Relaxed structures from a DFT study of interstitial Na at the intrinsic stacking fault on (111) in ZnSe (F-43m)

They can include metastable forms and reference structures, such as a clean host or a free molecule. Learned potentials proposed many of the starting structures, and made any amorphous part.

A guest at one site (NaSe96Zn96, charge +1), relaxed in r2SCAN:
193
Lattice="12.0207 -6.9402 0 0 13.8803 0 0 0 26.1967" pbc="T T T"
Se 6.007 -3.469 2.428
Se 10.018 -3.471 2.436
Se 0 -0.001 2.434
Se 4.006 -0.001 2.434
Se 8.013 -0.002 2.436
Se 2.003 3.465 2.428
Se 6.009 3.469 2.436
Se 10.021 3.471 2.428
Se 0 6.94 2.436
Se 4.007 6.94 2.436
Se 8.015 6.938 2.436
Se 2.003 10.41 2.434
Zn 8.009 -4.625 3.23
Zn 2.004 -1.158 3.237
Zn 6.009 -1.159 3.24
Zn 10.017 -1.158 3.242
Zn 0.002 2.312 3.24
Zn 4.005 2.312 3.24
Zn 8.019 2.315 3.23
Zn 2.004 5.777 3.23
Zn 6.01 5.783 3.242
Zn 10.019 5.781 3.24
Zn 0 9.255 3.24
Zn 4.007 9.255 3.239
Se 7.998 -4.618 5.69
Se 2.004 -1.158 5.705
Se 6.006 -1.16 5.705
Se 10.017 -1.158 5.705
Se 0.004 2.31 5.705
Se 4.003 2.31 5.705
Se 8.03 2.322 5.69
Se 2.003 5.764 5.69
Se 6.01 5.782 5.705
Se 10.021 5.781 5.705
Se 0.001 9.257 5.705
Se 4.007 9.257 5.705
Zn 10.003 -5.776 6.461
Zn 4.002 -2.311 6.512
Zn 8.014 -2.31 6.512
Zn 12.017 -2.316 6.512
Zn 2.003 1.15 6.513
Zn 6.025 1.164 6.461
Zn 10.021 1.153 6.512
Zn 4.011 4.624 6.512
Zn 8.013 4.63 6.512
Zn 2.004 8.079 6.461
Zn 6.007 8.093 6.512
Zn 0.005 11.569 6.512
Se 9.919 -5.727 8.93
Se 6.109 1.213 8.93
Se 2.004 7.982 8.929
Se 3.992 -2.305 8.995
Se 7.996 -2.3 8.974
Se 12.017 -2.337 8.974
Se 2.003 1.138 8.996
Se 10.039 1.164 8.974
Se 4.011 4.603 8.974
Se 8.032 4.641 8.974
Se 5.989 8.104 8.974
Se 0.016 11.575 8.995
Zn 11.849 -6.842 9.735
Zn 4.179 0.099 9.734
Zn 2.004 10.211 9.734
Zn 6.009 -3.47 9.812
Zn 9.996 -3.434 9.811
Zn 8.057 -0.001 9.811
Zn 11.999 -0.038 9.811
Zn 2.004 3.468 9.813
Zn 6.032 3.506 9.811
Zn 10.018 3.47 9.812
Zn 4.029 6.902 9.811
Zn 7.971 6.939 9.811
Na 2.003 -1.158 10.882
Se 11.973 -6.913 12.27
Se 6.022 -3.477 12.267
Se 10.012 -3.461 12.264
Se 4.056 0.027 12.269
Se 8.025 -0.002 12.264
Se 12.014 -0.01 12.264
Se 2.004 3.482 12.267
Se 6.016 3.48 12.264
Se 10.007 3.463 12.267
Se 4.014 6.93 12.264
Se 8.003 6.938 12.264
Se 2.004 10.353 12.269
Zn 9.952 -5.746 13.128
Zn 4.044 -2.336 13.126
Zn 8.015 -2.308 13.111
Zn 12.015 -2.317 13.111
Zn 2.004 1.198 13.126
Zn 6.076 1.194 13.128
Zn 10.022 1.152 13.111
Zn 4.013 4.623 13.111
Zn 8.013 4.632 13.111
Zn 11.984 4.605 13.126
Zn 2.004 8.02 13.128
Zn 6.006 8.092 13.111
Se 10.011 -5.781 15.563
Se 4.007 -2.314 15.558
Se 8.013 -2.312 15.557
Se 2.004 1.155 15.558
Se 6.017 1.16 15.563
Se 10.021 1.156 15.557
Se -0.001 4.623 15.557
Se 4.009 4.623 15.557
Se 8.016 4.628 15.557
Se 2.004 8.089 15.563
Se 6.008 8.096 15.557
Se 0.001 11.566 15.558
Zn 12.017 -6.939 16.382
Zn 6.015 -3.473 16.386
Zn 10.015 -3.465 16.389
Zn 4.012 0.002 16.382
Zn 8.021 -0.001 16.389
Zn 12.018 -0.006 16.389
Zn 2.004 3.474 16.386
Zn 6.014 3.475 16.389
Zn 10.013 3.467 16.386
Zn 4.011 6.934 16.389
Zn 8.008 6.939 16.389
Zn 2.004 10.404 16.382
Se 6.01 -3.47 18.828
Se 10.016 -3.47 18.83
Se -0.001 0 18.824
Se 4.008 0 18.824
Se 8.015 0 18.83
Se 2.004 3.468 18.828
Se 6.012 3.47 18.83
Se 10.019 3.47 18.828
Se 0 6.938 18.83
Se 4.007 6.938 18.83
Se 8.013 6.94 18.83
Se 2.004 10.408 18.824
Zn 8.013 -4.627 19.649
Zn 2.004 -1.158 19.642
Zn 6.012 -1.157 19.647
Zn 0 2.313 19.647
Zn 4.008 2.313 19.647
Zn 8.015 2.313 19.649
Zn 2.004 5.781 19.649
Zn 10.017 5.783 19.647
Zn 0 9.252 19.647
Zn 4.007 9.252 19.647
Zn 10.018 -1.158 19.651
Zn 6.011 5.783 19.651
Se 8.013 -4.627 22.097
Se 2.004 -1.158 22.09
Se 6.01 -1.157 22.095
Se 10.018 -1.158 22.098
Se 0 2.312 22.095
Se 4.008 2.312 22.095
Se 8.015 2.313 22.097
Se 2.004 5.782 22.097
Se 6.011 5.783 22.098
Se 10.018 5.783 22.095
Se 0.001 9.253 22.095
Se 4.007 9.253 22.095
Zn 10.017 -5.784 22.911
Zn 4.006 -2.314 22.907
Zn 8.014 -2.314 22.911
Zn 2.004 1.155 22.908
Zn 6.011 1.156 22.911
Zn 10.018 1.156 22.911
Zn 0 4.625 22.911
Zn 4.007 4.625 22.911
Zn 8.014 4.626 22.911
Zn 2.004 8.096 22.911
Zn 6.01 8.096 22.911
Zn 0.001 11.567 22.907
Se 10.017 -5.784 25.364
Se 4.006 -2.313 25.36
Se 8.015 -2.314 25.364
Se 2.004 1.154 25.36
Se 6.011 1.156 25.364
Se 10.017 1.155 25.364
Se 0 4.626 25.364
Se 4.007 4.626 25.364
Se 8.013 4.626 25.364
Se 2.004 8.096 25.364
Se 6.011 8.096 25.364
Se 0.002 11.567 25.36
Zn 6.009 -3.47 26.168
Zn 10.018 -3.471 26.174
Zn 0 -0.001 26.172
Zn 4.007 -0.001 26.172
Zn 8.014 -0.002 26.174
Zn 2.004 3.467 26.168
Zn 6.01 3.469 26.174
Zn 10.019 3.47 26.168
Zn 0 6.94 26.174
Zn 4.008 6.94 26.174
Zn 8.014 6.939 26.174
Zn 2.004 10.409 26.172

A guest at one site (NaSe96Zn96, charge +1), relaxed in r2SCAN:
193
Lattice="12.0207 -6.9402 0 0 13.8803 0 0 0 26.1967" pbc="T T T"
Zn 6.01 -3.467 0.003
Zn 10.017 -3.47 0.006
Zn 3.989 -0.009 0.003
Zn 8.031 -0.009 0.003
Zn 1.986 3.459 0.003
Zn 10.034 3.459 0.003
Zn 0.002 6.938 0.003
Zn 12.018 6.939 0.003
Zn 4.007 6.96 0.003
Zn 8.013 6.96 0.003
Zn 2.003 10.41 0.006
Zn 6.011 3.47 0.227
Se 6.01 -3.47 2.447
Se 10.017 -3.47 2.448
Se 0 0 2.447
Se 4.006 -0.003 2.446
Se 8.014 -0.003 2.446
Se 2.001 3.471 2.446
Se 10.02 3.471 2.446
Se 0 6.94 2.446
Se 4.004 6.942 2.446
Se 8.016 6.942 2.446
Se 2.003 10.41 2.448
Se 6.01 3.47 2.584
Zn 8.014 -4.623 3.273
Zn 12.017 -4.629 3.273
Zn 6.01 -1.16 3.275
Zn 10.02 -1.159 3.273
Zn 3.965 2.289 3.306
Zn 8.055 2.29 3.305
Zn 2 5.785 3.275
Zn 6.01 5.831 3.306
Zn 10.02 5.785 3.275
Zn 0.004 9.252 3.273
Zn 4.006 9.257 3.273
Zn 2 12.721 3.273
Se 8.013 -4.626 5.718
Se 2.002 -1.157 5.718
Se 6.01 -1.157 5.718
Se 10.018 -1.157 5.718
Se -0.001 2.313 5.718
Se 3.999 2.309 5.741
Se 8.021 2.309 5.741
Se 2.003 5.784 5.718
Se 6.01 5.792 5.741
Se 10.018 5.784 5.718
Se 0.001 9.253 5.718
Se 4.007 9.254 5.718
Zn 10.016 -5.783 6.537
Zn 4.005 -2.313 6.537
Zn 8.015 -2.313 6.537
Zn 1.993 1.151 6.549
Zn 6.01 1.151 6.544
Zn 10.027 1.151 6.549
Zn -0.001 4.625 6.538
Zn 4.002 4.629 6.544
Zn 8.018 4.629 6.544
Zn 2.004 8.098 6.538
Zn 6.01 8.108 6.549
Zn 0 11.565 6.537
Se 10.017 -5.783 8.985
Se 4.006 -2.313 8.985
Se 8.014 -2.313 8.985
Se 2 1.155 8.994
Se 6.01 1.156 8.99
Se 10.02 1.155 8.994
Se 0 4.626 8.985
Se 4.006 4.627 8.99
Se 8.014 4.627 8.99
Se 2.004 8.097 8.985
Se 6.01 8.101 8.994
Se 0 11.566 8.985
Zn 6.01 -3.466 9.809
Zn 10.017 -3.47 9.806
Zn 4.006 -0.002 9.807
Zn 8.014 -0.002 9.807
Zn 2.002 3.47 9.807
Zn 6.01 3.47 9.807
Zn 10.019 3.47 9.807
Zn 0.004 6.938 9.809
Zn 4.006 6.941 9.807
Zn 8.015 6.941 9.807
Zn 12.017 6.938 9.809
Zn 2.003 10.41 9.806
Se 6.01 -3.469 12.266
Se 10.017 -3.47 12.264
Se 4.007 -0.001 12.264
Se 8.013 -0.001 12.264
Se 2.003 3.471 12.264
Se 6.01 3.47 12.265
Se 10.018 3.471 12.264
Se 0.001 6.939 12.266
Se 4.006 6.94 12.264
Se 8.015 6.94 12.264
Se 12.019 6.939 12.266
Se 2.003 10.41 12.264
Zn 10.017 -5.783 13.082
Zn 4.006 -2.314 13.082
Zn 8.015 -2.314 13.082
Zn 2.004 1.157 13.076
Zn 6.01 1.156 13.08
Zn 10.016 1.157 13.076
Zn -0.001 4.626 13.082
Zn 4.006 4.627 13.08
Zn 8.014 4.627 13.08
Zn 2.004 8.098 13.082
Zn 6.01 8.096 13.076
Zn 0 11.566 13.082
Se 10.017 -5.783 15.545
Se 4.006 -2.314 15.545
Se 8.014 -2.314 15.545
Se 2.007 1.159 15.537
Se 6.01 1.156 15.543
Se 10.013 1.159 15.537
Se -0.001 4.626 15.545
Se 4.006 4.627 15.543
Se 8.014 4.627 15.543
Se 2.003 8.097 15.545
Se 6.01 8.092 15.537
Se 0 11.567 15.545
Zn 0.005 0.003 16.341
Zn 4.006 0 16.348
Zn 8.014 0 16.348
Zn 12.015 0.003 16.341
Zn 2.003 3.469 16.348
Zn 6.01 3.47 16.344
Zn 10.017 3.469 16.348
Zn 4.007 6.94 16.348
Zn 8.013 6.94 16.348
Zn 6.01 10.404 16.341
Zn 10.017 -3.47 16.353
Zn 2.003 10.41 16.353
Se 10.017 -3.47 18.815
Se 0.017 0.01 18.8
Se 4.007 0.001 18.811
Se 8.013 0.001 18.811
Se 12.003 0.01 18.8
Se 2.004 3.47 18.811
Se 6.01 3.47 18.81
Se 10.016 3.47 18.811
Se 4.007 6.94 18.811
Se 8.013 6.94 18.811
Se 2.003 10.41 18.815
Se 6.01 10.39 18.8
Zn 8.018 -4.628 19.623
Zn 12.019 -4.622 19.623
Zn 6.01 -1.174 19.569
Zn 10.014 -1.16 19.623
Zn 4.009 2.314 19.608
Zn 8.012 2.314 19.608
Zn 1.988 5.792 19.569
Zn 6.01 5.781 19.608
Zn 10.032 5.792 19.569
Zn 0.001 9.258 19.623
Zn 4.002 9.252 19.623
Zn 2.006 12.72 19.623
Se 6.01 -1.285 22.04
Se 1.892 5.847 22.039
Se 10.127 5.847 22.04
Se 2.023 -1.151 22.085
Se 9.996 -1.151 22.085
Se 0.015 2.328 22.085
Se 4.006 2.313 22.086
Se 8.014 2.313 22.086
Se 12.005 2.328 22.085
Se 6.01 5.784 22.086
Se 4.002 9.233 22.085
Se 8.019 9.233 22.085
Zn 6.01 0.938 22.834
Zn 3.817 4.736 22.834
Zn 8.203 4.736 22.834
Zn 10.036 -5.741 22.925
Zn 8.041 -2.352 22.926
Zn 11.974 -2.318 22.926
Zn 1.995 1.151 22.923
Zn 10.026 1.151 22.923
Zn 1.984 8.139 22.925
Zn 6.01 8.107 22.923
Zn 3.979 11.528 22.925
Zn 0.047 11.562 22.926
Na 6.01 3.47 23.734
Se 10.019 -5.783 25.37
Se 8.014 -2.316 25.37
Se 12.018 -2.312 25.37
Se 2 1.155 25.369
Se 6.01 1.15 25.37
Se 10.02 1.155 25.368
Se 4.001 4.63 25.37
Se 8.019 4.63 25.369
Se 2.001 8.098 25.37
Se 6.01 8.1 25.369
Se 0.002 11.568 25.37
Se 4.007 11.564 25.37

A guest at one site (NaSe96Zn96, charge +1), relaxed in r2SCAN:
193
Lattice="12.0207 -6.9402 0 0 13.8803 0 0 0 26.1967" pbc="T T T"
Zn 6.023 -3.466 0.01
Zn 10.014 -3.483 0.009
Zn 8.124 -0.063 0.047
Zn 10.02 3.458 0.009
Zn 0.009 6.949 0.009
Zn 8.004 6.949 0.01
Zn 11.911 6.877 0.047
Zn 4.007 7.068 0.047
Zn 1.991 10.415 0.01
Zn 4.006 -0.09 0.064
Zn 1.925 3.516 0.064
Zn 6.088 3.515 0.064
Se 6.011 -3.47 2.452
Se 10.016 -3.471 2.452
Se 4.006 -0.005 2.481
Se 8.024 -0.006 2.473
Se 1.999 3.473 2.481
Se 6.014 3.473 2.481
Se 10.017 3.469 2.452
Se 0 6.941 2.452
Se 8.013 6.941 2.452
Se 12.01 6.934 2.473
Se 4.006 6.953 2.473
Se 2.002 10.411 2.452
Zn 8.013 -4.626 3.28
Zn 12.006 -4.629 3.29
Zn 6.02 -1.168 3.29
Zn 10.029 -1.163 3.292
Zn 4.007 2.314 3.29
Zn 8.028 2.311 3.29
Zn 1.998 5.798 3.29
Zn 6.015 5.798 3.29
Zn 10.005 5.777 3.292
Zn 0 9.254 3.28
Zn 4.006 9.268 3.292
Zn 1.993 12.713 3.29
Se 8.013 -4.626 5.723
Se 12.019 -4.628 5.73
Se 6.012 -1.157 5.73
Se 10.021 -1.159 5.731
Se 4.006 2.314 5.729
Se 8.015 2.312 5.73
Se 2.003 5.786 5.73
Se 6.01 5.786 5.73
Se 10.013 5.782 5.731
Se 0 9.254 5.723
Se 4.006 9.258 5.731
Se 2.001 12.723 5.73
Zn 8.016 -2.315 6.547
Zn 2.002 1.156 6.548
Zn 6.012 1.156 6.548
Zn 10.02 1.156 6.547
Zn 4.006 4.629 6.548
Zn 12.018 4.625 6.547
Zn 2.002 8.1 6.547
Zn 6.011 8.1 6.547
Zn 10.014 8.096 6.547
Zn 4.007 -2.311 6.55
Zn 0.002 4.626 6.55
Zn 8.011 4.626 6.55
Se 10.016 -5.783 8.992
Se 4.007 -2.312 8.994
Se 8.014 -2.313 8.991
Se 2.003 1.157 8.992
Se 6.01 1.157 8.992
Se 10.017 1.157 8.991
Se 0 4.627 8.994
Se 4.007 4.627 8.992
Se 8.013 4.627 8.994
Se 2.003 8.098 8.992
Se 6.01 8.098 8.991
Se -0.001 11.567 8.992
Zn 6.011 -3.47 9.811
Zn 10.017 -3.47 9.811
Zn -0.001 0 9.811
Zn 4.007 0.001 9.813
Zn 8.014 0 9.811
Zn 2.004 3.47 9.813
Zn 6.01 3.47 9.813
Zn 10.017 3.47 9.811
Zn 0 6.941 9.811
Zn 4.007 6.941 9.811
Zn 8.013 6.941 9.811
Zn 2.002 10.411 9.812
Se 6.011 -3.471 12.267
Se 10.016 -3.47 12.267
Se -0.001 0 12.267
Se 4.007 0 12.268
Se 8.014 0 12.266
Se 2.003 3.471 12.268
Se 6.01 3.471 12.268
Se 10.018 3.47 12.267
Se -0.001 6.942 12.267
Se 4.007 6.941 12.267
Se 8.014 6.942 12.267
Se 2.002 10.41 12.267
Zn 10.017 -5.783 13.084
Zn 8.013 -2.313 13.084
Zn 12.018 -2.312 13.08
Zn 2.002 1.157 13.083
Zn 6.011 1.157 13.082
Zn 10.016 1.157 13.084
Zn 4.007 4.628 13.082
Zn 8.016 4.628 13.08
Zn 2.003 8.097 13.084
Zn 6.01 8.097 13.084
Zn 0 11.568 13.084
Zn 4.006 11.565 13.08
Se 10.018 -5.782 15.545
Se 8.012 -2.312 15.545
Se 12.014 -2.309 15.54
Se 2.003 1.157 15.543
Se 6.011 1.157 15.543
Se 10.016 1.159 15.545
Se 4.007 4.628 15.543
Se 8.02 4.631 15.54
Se 2.003 8.095 15.545
Se 6.011 8.095 15.545
Se 0.002 11.568 15.545
Se 4.007 11.56 15.54
Zn 4.007 -0.008 16.335
Zn 1.996 3.475 16.335
Zn 6.017 3.475 16.335
Zn 10.014 -3.469 16.352
Zn -0.001 0 16.352
Zn 8.014 0 16.352
Zn 12.018 0.002 16.352
Zn 10.02 3.472 16.352
Zn 4.007 6.941 16.352
Zn 8.016 6.942 16.352
Zn 2.003 10.408 16.352
Zn 6.011 10.408 16.352
Se 10.012 -3.467 18.811
Se 4.007 -0.018 18.797
Se 8.015 -0.001 18.813
Se 12.016 0.003 18.811
Se 1.987 3.48 18.797
Se 6.026 3.48 18.797
Se 10.021 3.473 18.811
Se 4.007 6.943 18.813
Se 8.018 6.943 18.811
Se 12.019 6.94 18.813
Se 2.003 10.406 18.811
Se 6.01 10.405 18.811
Zn 4.007 2.314 19.487
Zn 8.013 -4.626 19.623
Zn 12.01 -4.628 19.609
Zn 6.017 -1.164 19.609
Zn 10.018 -1.157 19.623
Zn 8.023 2.312 19.609
Zn 2 5.793 19.609
Zn 6.013 5.793 19.609
Zn 10.016 5.783 19.623
Zn 0 9.254 19.623
Zn 4.007 9.255 19.623
Zn 1.996 12.717 19.609
Se 4.007 2.314 21.973
Se 8.013 -4.626 22.085
Se 11.994 -4.616 22.076
Se 6.015 -1.184 22.076
Se 10.017 -1.156 22.085
Se 8.04 2.324 22.076
Se 1.981 5.802 22.076
Se 6.032 5.802 22.076
Se 10.017 5.784 22.085
Se 0 9.254 22.085
Se 4.007 9.254 22.085
Se 1.999 12.696 22.076
Zn 1.922 1.11 22.842
Zn 6.092 1.11 22.842
Zn 4.006 4.721 22.842
Zn 8.028 -2.322 22.906
Zn 12.013 -2.309 22.906
Zn 10.032 1.149 22.906
Zn 8.021 4.631 22.906
Zn 12.006 4.618 22.906
Zn 2.003 8.114 22.906
Zn 6.01 8.114 22.906
Zn 10.002 8.089 22.906
Zn 4.007 11.559 22.906
Na 4.007 2.314 24.545
Se 8.023 -2.33 25.363
Se 11.998 -2.3 25.362
Se 1.908 1.102 25.407
Se 6.105 1.102 25.407
Se 10.036 1.157 25.363
Se 8.036 4.64 25.362
Se 12.011 4.61 25.363
Se 4.007 4.737 25.407
Se 1.993 8.114 25.363
Se 6.02 8.114 25.363
Se 9.997 8.097 25.363
Se 4.007 11.541 25.362

A guest at one site (NaSe96Zn96, charge +1), relaxed in r2SCAN:
193
Lattice="12.0207 -6.9402 0 0 13.8803 0 0 0 26.1967" pbc="T T T"
Se 10.024 -3.475 2.438
Se 0.006 -0.004 2.438
Se 4.009 -0.003 2.433
Se 8.021 -0.005 2.44
Se 2.009 3.465 2.438
Se 6.015 3.464 2.44
Se 10.022 3.466 2.44
Se 0.006 6.931 2.432
Se 4.011 6.935 2.44
Se 8.023 6.937 2.432
Se 2.009 10.407 2.44
Se 6.017 10.404 2.44
Zn 2.01 -1.159 3.244
Zn 6.011 -1.159 3.235
Zn 10.025 -1.162 3.244
Zn 0.006 2.308 3.241
Zn 4.011 2.307 3.244
Zn 8.019 2.309 3.246
Zn 2.007 5.778 3.244
Zn 6.021 5.781 3.234
Zn 10.023 5.781 3.244
Zn 0.006 9.243 3.234
Zn 4.013 9.249 3.246
Zn 8.022 9.247 3.244
Se 8.024 -4.633 5.709
Se 2.008 -1.156 5.709
Se 6 -1.151 5.695
Se 10.027 -1.163 5.709
Se 0.006 2.309 5.709
Se 4.008 2.307 5.709
Se 8.019 2.309 5.709
Se 2.005 5.777 5.709
Se 6.032 5.789 5.694
Se 10.023 5.784 5.709
Se 0.005 9.231 5.694
Se 4.012 9.25 5.709
Zn 10.028 -5.784 6.517
Zn 8.005 -2.309 6.466
Zn 2.004 1.156 6.517
Zn 6.016 1.157 6.516
Zn 10.019 1.151 6.516
Zn 0.006 4.617 6.517
Zn 4.027 4.631 6.465
Zn 8.023 4.621 6.516
Zn 2.013 8.091 6.516
Zn 6.015 8.097 6.516
Zn 0.005 11.546 6.465
Zn 4.009 11.561 6.516
Se 7.92 -2.259 8.934
Se 4.111 4.681 8.934
Se 0.005 11.45 8.934
Se 10.038 -5.777 9
Se 10.018 1.131 8.978
Se 1.993 1.163 9
Se 5.997 1.169 8.978
Se 0.005 4.606 9
Se 8.04 4.633 8.978
Se 2.012 8.071 8.978
Se 6.033 8.109 8.978
Se 3.99 11.573 8.978
Zn 9.85 -3.373 9.738
Zn 2.18 3.567 9.738
Zn 0.005 13.679 9.739
Zn 4.011 -0.002 9.817
Zn 7.997 0.035 9.815
Zn 10 3.43 9.815
Zn 6.058 3.467 9.815
Zn 0.005 6.936 9.816
Zn 8.02 6.938 9.816
Zn 4.033 6.975 9.815
Zn 2.03 10.371 9.815
Zn 5.972 10.407 9.815
Na 0.005 2.311 10.886
Se 9.973 -3.444 12.273
Se 4.022 -0.008 12.271
Se 8.013 0.008 12.268
Se 2.056 3.496 12.274
Se 6.026 3.467 12.268
Se 10.015 3.459 12.268
Se 4.016 6.949 12.268
Se 8.007 6.932 12.271
Se 0.004 6.951 12.271
Se 2.014 10.399 12.268
Se 6.003 10.407 12.268
Se 0.004 13.822 12.274
Zn 7.952 -2.278 13.132
Zn 2.044 1.133 13.13
Zn 6.015 1.161 13.115
Zn 10.015 1.152 13.115
Zn 8.022 4.621 13.115
Zn 0.004 4.667 13.13
Zn 4.076 4.663 13.132
Zn 2.013 8.092 13.115
Zn 6.013 8.101 13.115
Zn 9.984 8.074 13.13
Zn 0.004 11.489 13.132
Zn 4.006 11.561 13.115
Se 10.02 -5.785 15.562
Se 8.01 -2.311 15.567
Se 2.005 1.156 15.562
Se 6.011 1.158 15.561
Se 10.018 1.153 15.561
Se 0.002 4.625 15.562
Se 4.016 4.629 15.567
Se 8.019 4.626 15.561
Se 2.007 8.093 15.561
Se 6.014 8.098 15.561
Se 0.002 11.558 15.568
Se 4.006 11.566 15.561
Zn 10.015 -3.469 16.386
Zn 4.013 -0.004 16.39
Zn 8.013 0.004 16.393
Zn 2.01 3.472 16.386
Zn 6.019 3.468 16.393
Zn 10.016 3.464 16.392
Zn 0.002 6.944 16.39
Zn 4.012 6.945 16.392
Zn 8.012 6.936 16.39
Zn 2.009 10.404 16.393
Zn 6.006 10.409 16.393
Zn 0.002 13.874 16.386
Se 6.012 -3.472 18.834
Se 10.02 -3.472 18.828
Se 4.009 -0.002 18.832
Se 8.016 -0.002 18.834
Se 2.008 3.468 18.828
Se 6.015 3.468 18.834
Se 10.02 3.466 18.834
Se 0.003 6.936 18.831
Se 4.011 6.938 18.834
Se 8.018 6.938 18.832
Se 2.007 10.406 18.834
Se 0.003 13.876 18.828
Zn 0.004 2.31 19.646
Zn 8.016 -4.629 19.651
Zn 6.012 -1.159 19.653
Zn 10.02 -1.159 19.651
Zn 4.011 2.311 19.652
Zn 8.017 2.31 19.655
Zn 2.008 5.781 19.651
Zn 6.015 5.781 19.653
Zn 10.02 5.779 19.651
Zn 0.003 9.249 19.653
Zn 4.01 9.251 19.655
Zn 2.007 12.72 19.652
Se 8.018 -4.63 22.099
Se 6.014 -1.161 22.101
Se 10.021 -1.161 22.099
Se 0.005 2.309 22.094
Se 4.011 2.31 22.099
Se 8.018 2.309 22.102
Se 2.008 5.779 22.099
Se 6.015 5.78 22.101
Se 10.022 5.779 22.099
Se 0.004 9.249 22.101
Se 4.011 9.249 22.102
Se 2.007 12.719 22.099
Zn 10.023 -5.787 22.912
Zn 8.018 -2.317 22.915
Zn 2.007 1.153 22.912
Zn 6.015 1.153 22.915
Zn 10.022 1.152 22.915
Zn 0.005 4.621 22.912
Zn 4.012 4.623 22.915
Zn 8.019 4.623 22.915
Zn 2.008 8.092 22.915
Zn 6.015 8.093 22.915
Zn 0.004 11.562 22.915
Zn 4.011 11.563 22.915
Se 10.024 -5.788 25.364
Se 8.019 -2.318 25.368
Se 2.008 1.152 25.364
Se 6.016 1.151 25.368
Se 10.022 1.152 25.368
Se 0.006 4.62 25.364
Se 4.012 4.622 25.368
Se 8.019 4.621 25.368
Se 2.009 8.092 25.368
Se 6.015 8.092 25.368
Se 0.005 11.562 25.368
Se 4.013 11.561 25.368
Zn 10.023 -3.475 26.176
Zn 4.011 -0.004 26.172
Zn 8.02 -0.005 26.179
Zn 2.009 3.465 26.176
Zn 6.016 3.464 26.178
Zn 10.022 3.466 26.178
Zn 0.006 6.933 26.172
Zn 4.012 6.935 26.178
Zn 8.021 6.936 26.172
Zn 2.009 10.406 26.178
Zn 6.016 10.404 26.179
Zn 0.006 13.875 26.176
